Relaxed surfaces of CoCuZr2Sn2 (P-4m2)

Miller indices refer to the conventional cell with roughly a = 4.3 Å, c = 6.1 Å. A slab's termination, or an adsorbate's site, needn't be the most stable one. Unless it was free, the lattice is the bulk crystal's, which may come from another functional.

A (001) slab (4 Co, 4 Cu, 8 Sn and 8 Zr atoms), relaxed in r2SCAN:
24
Lattice="6.1332 0 0 0 6.1332 0 0 0 27.3523" pbc="T T F"
Cu 3.067 0 7.663
Sn 1.501 1.566 8.969
Sn 4.633 4.567 8.969
Zr 4.649 1.582 9.18
Zr 1.485 4.551 9.18
Co 0 0 10.619
Co 3.067 3.067 10.619
Zr 1.538 1.528 12.02
Zr 4.595 4.605 12.02
Sn 4.602 1.535 12.148
Sn 1.532 4.598 12.148
Cu 3.067 0 13.677
Cu 0 3.067 13.675
Sn 1.535 1.532 15.205
Sn 4.598 4.602 15.205
Zr 4.605 1.538 15.332
Zr 1.528 4.595 15.332
Co 0 0 16.734
Co 3.067 3.067 16.734
Zr 1.582 1.485 18.173
Zr 4.551 4.649 18.173
Sn 4.567 1.501 18.384
Sn 1.566 4.633 18.384
Cu 0 3.067 19.69

A (001) slab with CO added as an adsorbate (1 C, 4 Co, 4 Cu, 1 O, 8 Sn and 8 Zr atoms), relaxed in r2SCAN with the first 13 atoms held:
26
Lattice="6.1332 0 0 0 6.1332 0 0 0 27.3523" pbc="T T F"
Cu 3.067 0 6.413
Sn 1.501 1.566 7.719
Sn 4.633 4.567 7.719
Zr 4.649 1.582 7.93
Zr 1.485 4.551 7.93
Co 0 0 9.369
Co 3.067 3.067 9.369
Zr 1.538 1.528 10.77
Zr 4.595 4.605 10.77
Sn 4.602 1.535 10.898
Sn 1.532 4.598 10.898
Cu 3.067 0 12.427
Cu 0 3.067 12.425
Sn 1.526 1.543 13.988
Zr 4.584 1.516 14.047
Zr 1.55 4.618 14.046
Sn 4.611 4.589 14.022
Co 0.022 0.024 15.522
Co 3.045 3.046 15.524
Zr 1.682 1.388 17.027
Sn 4.727 1.649 17.002
Sn 1.428 4.48 17.001
Zr 4.378 4.834 17.085
C 3.118 6.091 18.3
Cu 6.102 3.107 18.534
O 2.365 0.707 18.995

A (001) slab with CO added as an adsorbate (1 C, 4 Co, 4 Cu, 1 O, 8 Sn and 8 Zr atoms), relaxed in r2SCAN with the first 13 atoms held:
26
Lattice="6.1332 0 0 0 6.1332 0 0 0 27.3523" pbc="T T F"
Cu 3.067 0 6.413
Sn 1.501 1.566 7.719
Sn 4.633 4.567 7.719
Zr 4.649 1.582 7.93
Zr 1.485 4.551 7.93
Co 0 0 9.369
Co 3.067 3.067 9.369
Zr 1.538 1.528 10.77
Zr 4.595 4.605 10.77
Sn 4.602 1.535 10.898
Sn 1.532 4.598 10.898
Cu 3.067 0 12.427
Cu 0 3.067 12.425
Sn 4.601 4.6 13.947
Sn 1.533 1.531 13.968
Zr 4.604 1.534 14.086
Zr 1.528 4.597 14.08
Co 3.109 3.08 15.495
Co 6.096 6.113 15.491
Zr 4.574 4.647 16.921
Zr 1.648 1.496 16.984
Sn 4.607 1.538 17.14
Sn 1.583 4.668 17.093
Cu 0.114 3.025 18.457
C 1.72 1.91 19.26
O 1.884 1.985 20.401

A (001) slab with CO added as an adsorbate (1 C, 4 Co, 4 Cu, 1 O, 8 Sn and 8 Zr atoms), relaxed in r2SCAN with the first 13 atoms held:
26
Lattice="6.1332 0 0 0 6.1332 0 0 0 27.3523" pbc="T T F"
Cu 3.067 0 6.413
Sn 1.501 1.566 7.719
Sn 4.633 4.567 7.719
Zr 4.649 1.582 7.93
Zr 1.485 4.551 7.93
Co 0 0 9.369
Co 3.067 3.067 9.369
Zr 1.538 1.528 10.77
Zr 4.595 4.605 10.77
Sn 4.602 1.535 10.898
Sn 1.532 4.598 10.898
Cu 3.067 0 12.427
Cu 0 3.067 12.425
Sn 1.536 1.531 13.966
Sn 4.601 4.599 13.964
Zr 4.606 1.533 14.074
Zr 1.533 4.594 14.074
Co 3.086 3.059 15.494
Co 0.008 6.113 15.494
Zr 1.632 1.437 16.948
Zr 4.577 4.622 16.944
Sn 4.596 1.518 17.109
Sn 1.549 4.604 17.11
Cu 0.098 2.968 18.49
C 1.06 1.994 19.713
O 1.515 1.524 20.652
